Computed properties of CaRhGa3 (I4mm)

CaRhGa3 was built from CaRhGe3 (I4mm; itself a constructed crystal) by replacing Ge by Ga.

We optimised the atoms and lattice with plane-wave r2SCAN in our DFT code, keeping the symmetry. For comparison we relaxed it with PBEsol (our DFT code).

Computing times, on virtual CPUs of a shared AMD EPYC server
Method | k-points | One run
r2SCAN (our DFT code) | 9×9×9 | 36 s on 1 CPU
PBEsol (our DFT code) | 9×9×9 | 31 s on 1 CPU
rSCAN (VASP) | 9×9×9 | not given
HSE06 (our DFT code) | 7×7×7 | 48 s on 4 CPUs
One run is the wall time to compute the 5-atom cell from scratch, at fixed geometry with those k-points, plus any analysis of its bands, orbitals and charges, which differs between methods.

The plasma energy is the unscreened one, from the bands' slopes on the Fermi surface, which was sampled on a fine grid of its own, and not on the k-mesh. It is not the plasmon's energy, which is shifted by transitions between bands. Among metals that have been measured, Drude fits to optical data mostly come within 10% of such values for simple and noble metals. They are up to about 40% lower for transition metals and their compounds, and lower still for strongly correlated ones. The mean over directions is a root mean square. The resistivity is only the part that phonons cause in a perfect, ordered crystal, by the Boltzmann equation with harmonic phonons and no thermal expansion. In tests, half of 74 compounds measured 1.1 to 2 times r2SCAN's value, or 1.2 to 2.1 times PBEsol's, in part from their defects. A quarter measured more, carbides often several times as much, and a few about a third less than was computed. The mean over directions is the inverse of the mean conductivity, and is near a polycrystal's value.

The crystal is tetragonal (I4mm). Its primitive cell in POSCAR format:
CaRhGa3
1.0
0 -4.2267 0
-4.2267 0 0
2.1133 -2.1133 -5.3298
Ca Ga Rh
1 3 1
Direct
0.987 0.013 0.0259
0.5863 0.4137 0.8274
0.7396 0.7604 0.5207
0.2396 0.2604 0.5207
0.3594 0.6406 0.2812

Method | Formation energy (eV/atom) | Volume per atom (Å³) | Resistivity from phonons at 300 K (mean over directions), in μΩ cm | Drude plasma energy (mean over directions), in eV
r2SCAN | −0.593 | 19.04 | 28.7 | 5.77
PBEsol | −0.548 | 18.75 | 28.7 | 5.72

It has no band gap in r2SCAN, and the states at the Fermi level are mainly Ga p and Rh d. It has none in HSE06 either.

At 0 K, r2SCAN finds no imaginary vibration in a supercell of 135 atoms.